Relaxed structures from a DFT study of a free-standing (010) film of 6 cation layers cut from non-polar orthorhombic (Pbcn) HfO2; indexed on a 4.9 × 5.7 × 5.2 Å cell, bare

They can include metastable forms, forms that only their symmetry keeps from distorting, and reference structures, such as a clean host or a free molecule. Many lattices were held, and may come from another functional. Learned potentials proposed many of the starting structures, and made any amorphous part.

A film (12 Hf and 24 O atoms), relaxed in r2SCAN+rVV10:
36
Lattice="4.8995 0 0 0 5.2045 0 0 0 29.9" pbc="T T F"
O 1.199 0.143 7.014
O 3.688 2.438 7.015
Hf 4.893 3.893 7.67
Hf 2.443 1.29 8.113
O 1.313 2.907 8.721
O 3.573 4.877 8.721
O 1.316 0.343 9.829
O 3.57 2.237 9.829
Hf 2.443 3.892 10.327
Hf 4.893 1.29 11.046
O 1.104 2.975 11.526
O 3.782 4.81 11.526
O 1.107 0.378 12.684
O 3.779 2.203 12.684
Hf 4.892 3.893 13.141
Hf 2.443 1.291 13.915
O 1.332 2.983 14.365
O 3.553 4.804 14.364
O 1.332 0.38 15.536
O 3.553 2.202 15.536
Hf 2.443 3.893 15.985
Hf 4.893 1.291 16.76
O 1.107 2.981 17.216
O 3.779 4.806 17.216
O 1.104 0.374 18.374
O 3.782 2.209 18.374
Hf 4.893 3.894 18.854
Hf 2.443 1.291 19.573
O 1.317 2.947 20.071
O 3.57 4.84 20.071
O 1.314 0.307 21.18
O 3.573 2.277 21.179
Hf 2.443 3.894 21.787
Hf 4.893 1.292 22.231
O 1.199 2.747 22.885
O 3.688 5.041 22.886
